Relaxed point defects in Ba2PrGaS5 (Ima2)

Each is one defect in a periodic cell, named by the atoms that it adds and removes. Nearby atoms may have rearranged, and its site needn't be the most stable one. Unless it was free, the lattice is the bulk crystal's, which may come from another functional.

One S vacancy (Ba16Ga8Pr8S39, charge +2), loosely relaxed in r2SCAN:
71
Lattice="0 -8.2951 8.1716 0 8.2951 8.1716 -13.6472 0 0" pbc="T T T"
Ba -10.233 -1.267 2.808
Ba -3.411 1.306 2.751
S -12.222 1.383 2.906
S -8.251 1.379 2.909
S -1.377 -1.35 2.992
S -5.439 -1.347 2.996
S -3.408 -3.966 4.047
Ga -13.606 0.033 4.137
Ga -6.86 0.034 4.139
S -10.237 4.018 4.055
Pr -10.236 1.542 5.24
S -5.331 1.11 5.346
S -1.491 1.103 5.347
Pr -3.409 -1.376 5.403
S -12.048 -0.85 5.505
S -8.418 -0.85 5.507
Ba -3.411 -5.487 6.838
Ba -10.233 -2.927 6.78
Ba -3.406 2.863 6.846
Ba -10.235 5.468 6.895
S -12.22 -5.511 7.002
S -8.249 -5.517 7.005
S -5.4 -2.821 6.951
S -1.424 -2.823 6.952
S -5.472 5.427 6.978
S -1.353 5.426 6.988
S -12.058 2.646 7.222
S -8.407 2.648 7.217
Ga -13.637 -4.128 8.128
Ga -6.833 -4.13 8.128
S -3.411 -0.213 8.149
S -10.237 -8.108 8.18
Ba -6.612 -0.012 8.183
Ba -0.209 -0.013 8.183
Ga -13.59 4.078 8.182
Ga -6.876 4.08 8.179
S -3.414 8.045 8.151
Ba -6.82 8.278 8.175
Ba -0.003 8.277 8.178
S -12.134 -2.993 9.336
S -8.336 -3 9.339
S -5.341 -5.178 9.422
S -1.48 -5.179 9.421
S -5.331 3.067 9.433
S -1.485 3.061 9.436
Pr -10.231 -5.522 9.467
Pr -3.414 -2.8 9.507
S -12.161 5.228 9.481
S -8.305 5.231 9.478
Pr -3.411 5.515 9.547
Pr -10.228 2.952 9.696
S -12.156 1.211 10.931
S -8.305 1.196 10.904
Ba -10.233 -1.403 11.021
Ba -3.414 1.285 10.958
S -5.391 -1.357 11.092
S -1.424 -1.353 11.085
Ba -6.752 -4.132 12.207
Ba -0.068 -4.131 12.206
S -3.407 -3.949 12.229
Ga -13.617 -0.014 12.21
Ga -6.853 -0.016 12.204
Ba -6.738 4.082 12.245
Ba -0.082 4.081 12.244
S -10.224 3.952 12.284
S -12.145 -1.044 13.541
S -8.326 -1.037 13.54
S -5.374 1.065 13.486
S -1.454 1.06 13.49
Pr -3.409 -1.401 13.614
Pr -10.241 1.325 13.659

One S vacancy (Ba16Ga8Pr8S39, charge -2), loosely relaxed in r2SCAN:
71
Lattice="0 -8.2951 8.1716 0 8.2951 8.1716 -13.6472 0 0" pbc="T T T"
Ba -0.035 -0.035 0.157
Ba -3.385 1.287 2.711
S -1.793 -1.381 2.75
S -5.523 -1.314 2.757
Ba -10.291 -1.322 2.919
S -12.098 1.339 2.996
S -8.189 1.456 3.042
S -3.562 -3.996 3.987
Ga -6.84 -0.042 4.074
Ba -0.021 3.99 4.082
S -10.133 4.105 4.132
Ga -13.327 -0.581 4.25
S -1.407 0.906 5.215
Pr -3.341 -1.399 5.292
S -5.284 0.962 5.324
S -8.262 -1.154 5.377
Pr -10.103 1.529 5.361
S -11.693 -0.519 6.152
Ba -3.395 2.839 6.725
Ba -3.376 -5.435 6.816
S -1.257 -2.841 6.803
S -1.336 5.521 6.841
Ba -10.228 -2.945 6.894
Ba -10.224 5.482 6.929
S -5.173 5.598 6.907
S -8.158 -5.477 7.027
S -5.283 -2.834 6.977
S -12.188 2.868 7.086
S -12.145 -5.631 7.273
Ga -7.198 3.832 7.631
S -8.905 1.774 7.823
Ga -13.583 -4.117 8.148
S -3.357 -0.237 8.114
Ba -0.237 0.134 8.14
Ga -0.009 4.216 8.104
Ba -6.749 8.212 8.123
Ga -6.779 -4.082 8.151
Ba -6.533 -0.105 8.16
S -10.081 -8.146 8.255
S -5.494 3.019 9.198
S -1.571 3.138 9.304
Pr -3.555 5.523 9.343
S -1.497 -5.105 9.407
S -8.245 -2.879 9.355
S -12.284 5.375 9.447
S -5.311 -5.123 9.464
S -12.106 -3.087 9.491
Pr -3.39 -2.771 9.543
S -8.449 5.058 9.45
Pr -10.26 -5.566 9.635
Pr -10.402 3.007 9.755
S -12.278 1.134 10.706
Ba -3.483 1.386 10.855
Ba -10.212 -1.315 11.022
S -1.4 -1.361 11.112
S -5.392 -1.235 11.057
S -8.428 1.391 11.328
Ba -0.248 4.259 12.05
Ba -6.794 4.151 12.087
S -3.397 -3.943 12.182
Ga -13.606 0.037 12.183
Ba -6.702 -3.952 12.332
Ga -6.852 0.06 12.27
S -10.559 3.933 12.421
S -1.402 1.243 13.376
S -5.321 1.114 13.488
Pr -3.363 -1.294 13.584
S -8.248 -1.118 13.56
S -12.086 -0.882 13.568
Pr -10.158 1.37 13.808
S -3.332 -0.066 16.232

One S vacancy (Ba16Ga8Pr8S39, charge +1, atomic moments summing to 0.3 μB), loosely relaxed in r2SCAN:
71
Lattice="0 -8.2951 8.1716 0 8.2951 8.1716 -13.6472 0 0" pbc="T T T"
Ba -10.232 -1.291 2.814
Ba -3.412 1.302 2.754
S -12.223 1.369 2.907
S -8.248 1.366 2.911
S -5.418 -1.359 2.98
S -1.399 -1.359 2.979
S -3.408 -3.975 4.047
Ga -13.616 0.016 4.118
Ga -6.851 0.013 4.118
S -10.239 4.008 4.063
S -5.329 1.094 5.342
S -1.49 1.092 5.345
Pr -10.236 1.493 5.318
Pr -3.41 -1.383 5.403
S -12.078 -0.889 5.481
S -8.39 -0.887 5.486
Ba -3.41 -5.473 6.847
Ba -10.234 -2.898 6.799
Ba -3.412 2.86 6.837
Ba -10.234 5.447 6.886
S -12.216 -5.515 7.027
S -8.251 -5.521 7.026
S -5.403 -2.819 6.951
S -1.422 -2.819 6.953
S -5.429 5.456 6.973
S -1.405 5.467 6.991
S -12.102 2.668 7.2
S -8.363 2.677 7.194
Ga -13.642 -4.131 8.134
Ga -6.827 -4.135 8.133
S -3.411 -0.21 8.146
S -10.236 -8.117 8.178
Ba -6.684 0.004 8.187
Ba -0.135 -0.002 8.188
Ga -13.607 4.11 8.151
Ga -6.858 4.111 8.151
S -3.416 8.073 8.156
Ba -13.635 8.28 8.178
Ba -6.829 8.272 8.174
S -5.329 -5.169 9.43
S -1.491 -5.173 9.429
S -12.147 -3.013 9.361
S -8.325 -3.023 9.365
S -5.321 3.083 9.421
S -1.496 3.081 9.421
Pr -10.231 -5.531 9.489
Pr -3.413 -2.786 9.512
S -12.159 5.225 9.468
S -8.304 5.228 9.467
Pr -3.405 5.52 9.529
Pr -10.231 2.881 9.614
Ba -3.412 1.298 10.941
Ba -10.234 -1.355 10.975
S -12.185 1.237 10.993
S -8.276 1.232 10.973
S -5.389 -1.348 11.094
S -1.431 -1.347 11.095
Ba -6.768 -4.132 12.218
Ba -0.053 -4.13 12.214
S -3.408 -3.953 12.225
Ga -13.626 -0.012 12.233
Ga -6.841 -0.011 12.228
Ba -6.756 4.077 12.227
Ba -0.061 4.078 12.229
S -10.228 3.937 12.28
S -12.15 -1.059 13.545
S -8.323 -1.051 13.54
S -5.35 1.067 13.5
S -1.473 1.065 13.5
Pr -3.408 -1.392 13.608
Pr -10.241 1.335 13.643

One Ba vacancy (Ba15Ga8Pr8S40, charge -2), relaxed in r2SCAN:
71
Lattice="0 -8.2951 8.1716 0 8.2951 8.1716 -13.6472 0 0" pbc="T T T"
Ba -10.231 -1.314 2.731
Ba -3.412 1.331 2.797
S -5.384 -1.342 2.93
S -1.433 -1.342 2.928
S -12.245 1.325 2.899
S -8.221 1.32 2.898
Ba -13.624 -4.14 4.091
Ba -6.841 -4.144 4.091
S -3.407 -3.949 4.098
Ga -6.809 -0.002 4.08
Ga -0.008 -0.002 4.077
S -10.232 3.855 4.091
S -12.15 -1.099 5.314
S -8.315 -1.098 5.316
S -5.325 1.007 5.4
S -1.493 1.005 5.399
Pr -10.235 1.343 5.433
Pr -3.407 -1.384 5.477
Ba -10.234 5.452 6.774
Ba -3.406 -5.457 6.867
Ba -10.235 -2.836 6.891
Ba -3.407 2.835 6.851
S -12.203 -5.484 7.01
S -8.264 -5.486 7.01
S -5.407 -2.816 7.037
S -1.414 -2.818 7.04
S -12.25 2.796 7.005
S -8.211 2.794 7
S -5.379 5.513 7.027
S -1.443 5.509 7.026
S -10.233 -8.092 8.135
S -10.232 0.228 8.1
Ga -13.573 -4.119 8.22
Ga -6.892 -4.118 8.217
S -3.409 -0.202 8.188
Ba -13.518 -0.084 8.246
Ba -6.952 -0.085 8.246
Ga -6.813 4.151 8.152
Ga -0.007 4.152 8.152
S -3.41 8.127 8.172
S -5.297 3.144 9.448
S -1.521 3.143 9.449
S -12.139 5.201 9.41
S -8.331 5.194 9.411
Pr -10.23 -5.488 9.523
S -5.344 -5.184 9.456
S -1.474 -5.184 9.46
S -12.078 -3.039 9.469
S -8.385 -3.039 9.469
Pr -3.41 -2.769 9.53
Pr -10.232 2.707 9.516
Pr -3.411 5.547 9.523
Ba -3.41 1.314 10.934
S -5.39 -1.34 11.101
S -1.425 -1.343 11.097
S -12.28 1.41 11.096
S -8.189 1.404 11.093
Ba -13.517 -4.04 12.204
Ba -6.945 -4.043 12.205
Ga -13.619 0 12.235
Ga -6.846 0.002 12.236
S -10.233 3.928 12.238
S -3.411 -3.944 12.262
Pr -10.236 1.237 13.448
S -12.177 -1.046 13.55
S -5.308 1.048 13.512
S -1.513 1.04 13.513
Pr -3.409 -1.372 13.608
S -8.288 -1.043 13.552
Ba -13.62 0.017 16.305
Ba -6.845 0.02 16.305

One Pr vacancy (Ba16Ga8Pr7S40, charge -3), relaxed in r2SCAN:
71
Lattice="0 -8.2951 8.1716 0 8.2951 8.1716 -13.6472 0 0" pbc="T T T"
S -12.424 1.291 2.674
S -8.049 1.288 2.674
Ba -3.412 1.323 2.77
S -5.314 -1.325 2.947
S -1.507 -1.328 2.943
Ba -10.234 -1.108 2.927
Ba -13.619 -4.103 4.062
Ba -6.848 -4.105 4.064
S -3.411 -3.967 4.123
Ga -13.632 -0.009 4.053
Ga -6.838 -0.009 4.055
Ba -13.531 4.04 4.108
Ba -6.939 4.04 4.111
S -12.35 -1.34 5.266
S -8.119 -1.34 5.269
Pr -3.409 -1.376 5.433
S -5.353 1.071 5.35
S -1.472 1.064 5.351
Ba -10.237 -2.751 6.834
Ba -10.236 5.386 6.834
Ba -3.41 -5.454 6.866
Ba -3.409 2.822 6.869
S -12.264 -5.465 6.976
S -8.207 -5.467 6.978
S -5.386 5.475 7.032
S -1.439 5.475 7.037
S -5.333 -2.778 7.07
S -1.489 -2.777 7.074
S -12.211 2.832 7.073
S -8.26 2.83 7.073
S -10.235 -8.075 8.138
Ba -13.497 0.015 8.066
Ba -6.973 0.016 8.064
Ba -13.624 8.253 8.148
Ba -6.847 8.251 8.145
Ga -6.803 -4.135 8.154
Ga -0.019 -4.135 8.155
S -3.415 -0.157 8.171
Ga -13.6 4.148 8.202
Ga -6.87 4.149 8.2
S -3.413 8.12 8.157
S -10.236 0.121 8.325
S -5.281 -5.137 9.449
S -1.541 -5.139 9.447
S -12.163 -3.088 9.418
S -8.306 -3.087 9.416
Pr -3.413 -2.745 9.527
Pr -10.231 2.728 9.464
S -1.514 3.149 9.482
S -5.307 3.151 9.478
S -12.144 5.301 9.469
S -8.325 5.301 9.47
Pr -3.411 5.544 9.533
Pr -10.231 -5.511 9.634
Ba -3.415 1.305 10.935
Ba -10.233 -1.324 10.982
S -5.402 -1.377 11.135
S -1.416 -1.378 11.128
S -12.242 1.362 11.126
S -8.23 1.359 11.13
S -10.233 -4.231 12.148
Ga -0.004 -0.006 12.248
S -10.235 3.923 12.228
S -3.407 -3.973 12.272
Ga -6.819 -0.006 12.251
S -12.152 -1.039 13.546
S -8.318 -1.04 13.547
S -5.305 1.027 13.531
S -1.52 1.022 13.53
Pr -3.409 -1.416 13.624
Pr -10.238 1.41 13.627

One Pr vacancy (Ba16Ga8Pr7S40, charge -2, atomic moments summing to 0.6 μB), relaxed in r2SCAN:
71
Lattice="0 -8.2951 8.1716 0 8.2951 8.1716 -13.6472 0 0" pbc="T T T"
S -12.4 1.31 2.692
S -8.068 1.306 2.686
Ba -3.412 1.311 2.768
S -1.497 -1.328 2.946
S -5.322 -1.324 2.95
Ba -10.233 -1.113 2.954
S -10.231 4.041 3.98
Ba -13.63 -4.103 4.074
Ba -6.836 -4.104 4.07
S -3.409 -3.961 4.122
Ga -13.625 -0.004 4.057
Ga -6.845 -0.003 4.057
Ba -13.622 4.053 4.113
Ba -6.85 4.05 4.121
S -12.349 -1.326 5.289
S -8.121 -1.323 5.292
S -5.355 1.088 5.341
S -1.47 1.081 5.343
Pr -3.408 -1.372 5.431
Ba -10.237 -2.765 6.824
Ba -3.41 -5.465 6.863
Ba -3.409 2.825 6.872
Ba -10.237 5.437 6.872
S -12.244 -5.473 6.989
S -8.23 -5.477 6.997
S -5.395 5.466 7.018
S -1.429 5.469 7.03
S -5.346 -2.783 7.078
S -1.48 -2.78 7.085
S -12.174 2.842 7.065
S -8.295 2.842 7.066
S -10.236 -8.102 8.127
Ba -13.563 0.043 8.07
Ba -6.908 0.049 8.067
Ba -6.834 8.244 8.147
Ba -13.64 8.253 8.15
Ga -6.81 -4.145 8.167
Ga -0.014 -4.145 8.165
S -3.416 -0.159 8.162
Ga -13.589 4.143 8.198
Ga -6.879 4.146 8.195
S -3.414 8.106 8.155
S -10.235 0.141 8.323
S -1.538 -5.152 9.447
S -12.137 -3.12 9.443
S -8.334 -3.119 9.446
Pr -10.231 -5.583 9.532
S -5.282 -5.143 9.452
Pr -3.412 -2.744 9.528
Pr -10.23 2.797 9.511
S -5.318 3.137 9.468
S -1.501 3.134 9.473
S -12.141 5.295 9.485
S -8.327 5.299 9.482
Pr -3.412 5.539 9.533
Ba -10.238 -1.312 10.94
Ba -3.416 1.308 10.941
S -5.404 -1.372 11.123
S -1.413 -1.369 11.114
S -12.232 1.356 11.109
S -8.238 1.352 11.109
Ga -6.821 -0.005 12.244
Ga -0.002 -0.003 12.242
S -10.232 3.929 12.24
S -3.402 -3.967 12.27
S -12.145 -1.052 13.52
S -8.329 -1.052 13.519
S -5.317 1.031 13.531
S -1.511 1.025 13.53
Pr -3.41 -1.405 13.623
Pr -10.24 1.388 13.6

One Ga vacancy (Ba16Ga7Pr8S40, charge -3), relaxed in r2SCAN:
71
Lattice="0 -8.2951 8.1716 0 8.2951 8.1716 -13.6472 0 0" pbc="T T T"
Ba -13.646 -0.001 0.239
Ba -10.281 -1.28 2.788
Ba -3.364 1.277 2.788
S -5.439 -1.343 2.908
S -1.57 -1.339 2.87
S -12.075 1.336 2.87
S -8.207 1.338 2.905
Ba -6.818 -4.124 4.085
S -3.441 -3.981 4.106
Ba -13.614 -3.797 4.088
Ga -6.823 -0.001 4.088
Ba -0.031 3.795 4.087
S -10.204 3.977 4.107
Ba -6.827 4.12 4.085
S -12.079 -1.055 5.332
S -1.566 1.051 5.332
Pr -3.287 -1.296 5.38
S -8.303 -1.069 5.363
S -5.344 1.067 5.364
Pr -10.359 1.292 5.38
Ba -3.417 -5.46 6.843
Ba -10.228 5.456 6.844
S -8.175 -5.462 6.948
Ba -10.261 -2.819 6.868
Ba -3.384 2.816 6.867
S -5.471 5.456 6.944
S -12.22 -5.503 7.025
S -5.358 -2.776 7.027
S -1.433 -2.835 7.021
S -12.214 2.832 7.021
S -8.289 2.772 7.028
S -1.426 5.501 7.026
Ba 0.001 -0.002 7.87
S -10.16 -8.105 8.131
S -3.49 8.101 8.131
Ga -13.629 -4.16 8.165
Ga -6.806 -4.11 8.158
S -3.395 -0.206 8.196
Ba -6.823 -0.002 8.154
S -10.252 0.203 8.196
Ga -6.839 4.106 8.158
Ga -0.018 4.158 8.165
S -5.313 -5.183 9.442
S -1.5 -5.236 9.402
S -8.284 -3.034 9.448
S -5.361 3.031 9.448
S -12.145 5.232 9.403
S -8.331 5.181 9.441
S -12.167 -3.126 9.478
Pr -3.395 -2.76 9.533
Pr -10.251 2.757 9.534
S -1.479 3.123 9.477
Pr -10.275 -5.55 9.569
Pr -3.37 5.548 9.57
Ba -10.289 -1.312 10.954
Ba -3.357 1.309 10.955
S -5.387 -1.353 11.106
S -8.259 1.349 11.105
S -1.414 -1.403 11.164
S -12.231 1.4 11.166
S -3.43 -3.963 12.234
Ga -6.823 -0.002 12.225
S -10.214 3.96 12.235
Ga 0.001 -0.002 12.271
S -8.329 -1.033 13.505
S -5.318 1.031 13.504
Pr -3.4 -1.404 13.617
S -12.122 -0.977 13.584
S -1.524 0.972 13.584
Pr -10.247 1.401 13.618
Ba -6.823 -0.003 16.329

One Ga vacancy (Ba16Ga7Pr8S40, charge -2, atomic moments summing to 0.6 μB), loosely relaxed in r2SCAN:
71
Lattice="0 -8.2951 8.1716 0 8.2951 8.1716 -13.6472 0 0" pbc="T T T"
Ba -13.646 -0.001 0.2
Ba -10.298 -1.262 2.784
Ba -3.35 1.259 2.783
S -5.44 -1.36 2.911
S -1.573 -1.377 2.927
S -12.074 1.378 2.921
S -8.207 1.357 2.908
S -3.45 -4.022 4.107
Ba -0.014 -3.959 4.079
Ga -6.824 0 4.078
Ba -13.628 3.958 4.075
S -10.194 4.018 4.108
Pr -3.31 -1.378 5.372
S -8.333 -1.034 5.36
S -12.193 -0.935 5.371
S -1.454 0.926 5.371
S -5.314 1.033 5.359
Pr -10.341 1.372 5.372
S -8.197 -5.45 6.934
Ba -3.411 -5.471 6.855
Ba -10.284 -2.801 6.853
Ba -3.362 2.797 6.851
S -5.447 5.445 6.932
Ba -10.235 5.466 6.856
S -12.224 -5.493 7.019
S -5.361 -2.781 7.025
S -1.418 -2.825 7.025
S -12.232 2.821 7.025
S -8.284 2.778 7.026
S -1.424 5.491 7.021
S -10.181 -8.097 8.137
Ba -13.643 -0.005 8.11
S -3.466 8.094 8.136
Ga -13.635 -4.157 8.169
Ga -6.807 -4.128 8.151
S -3.377 -0.201 8.184
Ba -6.822 -0.002 8.153
S -10.267 0.2 8.186
Ga -6.837 4.124 8.15
Ga -0.013 4.154 8.17
S -5.308 -5.185 9.444
S -1.487 -5.224 9.429
S -8.304 -3.045 9.411
S -5.338 3.043 9.41
S -12.161 5.22 9.43
S -8.335 5.183 9.444
S -12.171 -3.091 9.458
Pr -3.402 -2.766 9.524
Pr -10.244 2.764 9.524
S -1.477 3.089 9.459
Pr -10.284 -5.537 9.567
Pr -3.363 5.537 9.568
Ba -10.266 -1.308 10.947
Ba -3.38 1.303 10.949
S -1.409 -1.383 11.123
S -5.389 -1.349 11.09
S -8.256 1.344 11.089
S -12.235 1.38 11.125
Ba -6.822 -4.157 12.244
S -3.39 -3.98 12.24
Ga -6.823 -0.002 12.232
S -10.252 3.975 12.24
Ba -6.823 4.152 12.244
Ga -13.646 -0.002 12.256
S -8.333 -1.03 13.509
S -5.314 1.026 13.508
Pr -3.384 -1.4 13.613
S -12.135 -1.002 13.562
S -1.51 0.997 13.562
Pr -10.262 1.397 13.615
Ba -6.823 -0.002 16.325

One interstitial S atom (Ba16Ga8Pr8S41, charge -2), loosely relaxed in r2SCAN:
73
Lattice="0 -8.2951 8.1716 0 8.2951 8.1716 -13.6472 0 0" pbc="T T T"
S -10.685 0.042 0.099
S -1.299 -1.307 2.736
Ba -3.393 1.378 2.737
Ba -10.267 -1.321 2.777
S -5.323 -1.131 2.893
S -12.299 1.452 3.073
S -8.394 1.528 3.3
S -3.437 -3.873 4.004
Ga -0.024 -0.016 4.067
Ga -6.863 0.101 4.119
S -10.299 4.075 4.148
S -12.165 -1.058 5.326
S -8.318 -1.054 5.334
S -1.561 0.981 5.318
S -5.329 1.091 5.403
Pr -3.491 -1.346 5.514
Pr -10.27 1.406 5.492
S -7.971 -4.572 6.03
S -5.381 5.334 6.748
Ba -3.501 -5.372 6.792
Ba -3.348 2.866 6.801
Ba -10.258 -2.771 6.868
S -1.384 -2.831 6.879
S -12.342 2.793 6.923
Ba -10.352 5.524 6.87
S -1.383 5.535 6.981
S -12.13 -5.405 7.058
S -5.256 -2.696 7.131
S -8.336 2.798 7.113
Ba -0.074 -8.15 8.04
Ga -7.067 -4.488 8.088
Ga -13.622 -4.089 8.139
Ba -6.852 -0.074 8.141
Ba -0.023 -0.067 8.073
S -10.223 0.185 8.144
Ga -6.828 4.154 8.056
Ba -6.472 7.894 8.118
S -3.365 8.097 8.097
S -3.305 -0.103 8.187
Ga 0.001 4.148 8.152
S -8.313 -6.458 8.267
S -1.498 -5.183 9.345
S -5.264 3.144 9.296
S -8.247 5.384 9.298
S -5.29 -5.076 9.42
S -8.37 -3.117 9.385
S -1.569 3.21 9.43
S -12.237 -2.959 9.473
Pr -3.451 -2.728 9.461
S -12.12 5.074 9.464
Pr -3.277 5.573 9.509
Pr -10.304 2.73 9.571
Pr -10.38 -5.487 9.715
S -12.465 1.287 10.695
Ba -3.44 1.343 10.91
S -5.429 -1.322 11.028
Ba -10.231 -1.212 10.967
S -8.179 1.383 11.062
S -1.521 -1.318 11.169
Ba -6.629 4.422 11.807
Ba -6.855 -4.083 12.166
S -3.375 -3.96 12.19
Ba -0.001 -4.033 12.246
Ga -6.82 0.019 12.232
Ga -0.006 0.088 12.162
S -10.428 3.876 12.167
Ba -13.613 4.082 12.228
S -12.161 -0.935 13.432
S -1.485 1.2 13.447
Pr -3.363 -1.395 13.539
S -5.259 0.938 13.529
S -8.298 -1.021 13.566
Pr -9.782 1.563 14.024

One interstitial S atom (Ba16Ga8Pr8S41, charge -1, atomic moments summing to 0.7 μB), loosely relaxed in r2SCAN:
73
Lattice="0 -8.2951 8.1716 0 8.2951 8.1716 -13.6472 0 0" pbc="T T T"
S -10.534 0.066 0.138
Ba -3.413 1.37 2.735
Ba -10.24 -1.347 2.82
S -1.388 -1.336 2.84
S -5.344 -1.178 2.894
S -12.302 1.394 3.027
S -8.373 1.451 3.166
S -3.477 -3.891 4.018
Ga -0.03 -0.033 4.076
Ga -6.859 0.077 4.112
S -10.326 4.058 4.138
S -12.168 -1.061 5.345
S -1.542 1.015 5.318
S -8.302 -1.047 5.371
S -5.321 1.082 5.38
Pr -3.443 -1.336 5.473
Pr -10.253 1.395 5.467
S -7.93 -4.655 6.113
Ba -3.481 -5.398 6.795
Ba -3.36 2.857 6.807
Ba -10.33 5.519 6.848
Ba -10.253 -2.787 6.869
S -1.407 -2.836 6.895
S -5.33 5.399 6.884
S -1.359 5.532 6.94
S -12.295 2.794 6.97
S -8.304 2.837 7.009
S -12.154 -5.427 7.066
S -5.265 -2.653 7.191
S -8.515 -6.415 8.015
Ga -6.879 -4.171 8.04
Ba -0.035 -8.192 8.093
Ga -13.637 -4.095 8.139
Ba -0.012 -0.058 8.084
S -10.201 0.199 8.136
Ga -6.823 4.147 8.062
Ga -0.003 4.159 8.149
S -3.349 8.104 8.115
S -3.287 -0.132 8.18
Ba -6.836 0.024 8.162
Ba -6.521 7.997 8.168
S -5.305 3.056 9.294
S -8.267 5.334 9.304
S -5.361 -5.186 9.376
S -1.507 -5.172 9.374
S -8.374 -3.152 9.403
S -1.579 3.227 9.423
S -12.147 5.158 9.44
S -12.234 -2.973 9.469
Pr -3.433 -2.739 9.506
Pr -10.317 2.747 9.542
Pr -3.329 5.567 9.483
Pr -10.425 -5.456 9.716
S -12.461 1.312 10.705
Ba -10.229 -1.215 10.95
Ba -3.405 1.331 10.914
S -5.424 -1.327 11.037
S -8.218 1.379 11.08
S -1.472 -1.344 11.192
Ba -6.648 4.345 11.814
Ba -6.856 -4.109 12.195
Ba -0.036 -4.104 12.25
S -3.422 -3.959 12.201
Ga -6.819 0.017 12.235
Ga -13.632 0.097 12.18
S -10.416 3.904 12.161
Ba -13.637 4.091 12.219
S -12.073 -0.803 13.482
S -5.262 0.953 13.524
S -1.48 1.173 13.471
Pr -3.361 -1.377 13.551
S -8.286 -1.043 13.554
Pr -9.905 1.531 13.87

One interstitial Ba atom (Ba17Ga8Pr8S40, charge +2), loosely relaxed in r2SCAN:
73
Lattice="0 -8.2951 8.1716 0 8.2951 8.1716 -13.6472 0 0" pbc="T T T"
S -1.011 -0.947 2.492
S -8.056 1.083 2.676
Ba -3.386 1.331 2.724
Ba -10.317 -1.287 2.792
S -5.264 -1.404 2.978
S -11.932 1.567 3.546
Ba -13.541 -3.92 3.877
Ba -6.885 -4.147 4.103
S -3.065 -3.781 4.099
Ga -6.785 -0.128 4.06
Ba -6.629 4.031 4.067
Ga -13.566 0.03 4.227
S -9.795 3.926 4.179
S -5.392 1.099 5.263
S -12.178 -1.181 5.445
S -8.326 -1.087 5.354
S -1.562 1.021 5.359
Pr -3.538 -1.288 5.527
Pr -10.082 1.297 5.675
S -12.673 -5.209 6.583
Ba -3.21 -5.384 6.771
Ba -10.077 5.432 6.825
Ba -10.238 -2.906 6.898
S -5.445 -2.872 6.855
Ba -3.573 2.73 6.92
S -1.57 4.998 6.857
S -5.489 5.445 6.945
S -12.137 2.763 6.953
S -8.325 -5.555 7.094
S -1.529 -2.423 7.152
S -8.18 2.734 7.251
Ba -0.117 7.327 7.532
Ga -0.06 -3.795 8.04
Ga -6.791 -4.207 8.078
Ga -13.617 3.924 8.145
S -3.294 8.003 8.129
S -10.68 -7.92 8.2
Ba -6.898 -0.094 8.232
S -3.71 -0.102 8.209
Ba -13.64 0.146 8.181
S -10.289 0.109 8.25
Ga -6.8 4.198 8.304
Ba -13.221 -6.694 9.204
S -5.251 -5.222 9.312
S -12.094 5.129 9.286
S -8.162 -3.052 9.423
S -1.661 -4.766 9.457
S -12.029 -3.459 9.525
Pr -3.542 -2.641 9.517
S -1.456 2.986 9.483
S -8.309 5.329 9.477
Pr -10.179 2.754 9.569
S -5.24 3.287 9.61
Pr -3.315 5.503 9.613
Pr -9.786 -5.448 9.772
S -1.352 -1.3 10.806
Ba -10.121 -1.346 10.95
Ba -3.418 1.298 10.988
S -8.171 1.354 10.998
S -12.183 1.383 11.198
S -5.457 -1.334 11.273
Ga -0.006 -0.072 12.118
S -3.416 -3.951 12.222
S -10.17 3.982 12.241
Ba -0.111 -4.033 12.306
Ga -6.851 0.121 12.346
S -12.138 -1.345 13.245
S -1.543 0.738 13.528
Pr -3.555 -1.456 13.599
S -5.303 1.179 13.568
S -8.425 -0.747 13.666
Pr -10.399 1.482 13.654
Ba -6.65 -0.003 16.313

One interstitial Pr atom (Ba16Ga8Pr9S40, charge +3), loosely relaxed in r2SCAN:
73
Lattice="0 -8.2951 8.1716 0 8.2951 8.1716 -13.6472 0 0" pbc="T T T"
Ba -10.358 -1.282 2.755
S -1.235 -1.259 2.8
S -5.212 -0.962 2.84
S -8.289 1.331 2.832
Ba -3.25 1.402 2.832
S -12.244 1.443 3.229
Ba -6.593 -3.418 3.381
S -3.425 -3.852 4.033
Ga -6.831 0.153 4.061
Ba -6.795 3.96 4.057
Ga -13.625 -0.054 4.232
S -10.109 4.05 4.171
S -8.345 -1.025 5.213
S -12.117 -1.18 5.414
S -5.357 1.16 5.376
Pr -3.506 -1.352 5.514
S -1.571 0.823 5.524
Pr -10.253 1.391 5.498
S -5.976 -3.535 6.398
S -5.589 5.527 6.602
S -12.441 -5.175 6.749
Ba -3.393 -5.458 6.812
Ba -3.358 2.876 6.835
Ba -10.121 -2.872 6.892
S -12.239 2.804 6.941
Ba -10.314 5.519 6.869
S -1.562 -2.72 7.096
S -8.272 2.766 7.121
S -1.344 5.486 7.174
S -8.553 -5.829 7.651
Ba -6.965 -0.153 7.97
Ga -6.797 4.252 7.978
Ba -0.23 -8.165 8.142
S -3.43 8.095 8.135
Ga -0.038 -3.986 8.177
S -3.869 -0.47 8.163
Ba -13.539 0.008 8.184
S -10.248 0.168 8.197
S -10.746 -8.096 8.288
Ga -6.914 -4.264 8.303
Ga -13.59 4.034 8.268
Ba -6.656 8.144 8.289
S -8.311 5.453 9.194
S -5.159 3.447 9.281
S -1.401 -5.246 9.383
S -5.227 -5.145 9.445
S -12.109 -3.066 9.462
S -8.253 -2.975 9.487
S -1.492 2.945 9.457
Pr -3.17 5.611 9.535
Pr -3.248 -2.861 9.648
Pr -10.068 2.671 9.55
S -12.008 4.881 9.608
Pr -10.384 -5.459 9.807
S -7.587 1.317 10.737
Ba -3.629 1.251 10.82
S -1.36 -1.233 10.866
Ba -10.201 -1.249 10.993
S -12.13 1.409 11.194
S -5.28 -1.683 11.299
Ga -6.729 -0.274 12.12
Ga -0.037 0.047 12.143
Ba -0.183 4.161 12.217
Ba -13.561 -4.041 12.326
S -3.098 -4.004 12.299
S -9.663 3.664 12.374
S -1.585 1.049 13.383
Pr -7.431 2.434 13.424
S -12.323 -1.145 13.478
Pr -3.323 -1.458 13.637
S -8.446 -0.498 13.602
S -5.222 0.812 13.552
Pr -10.811 1.27 13.896
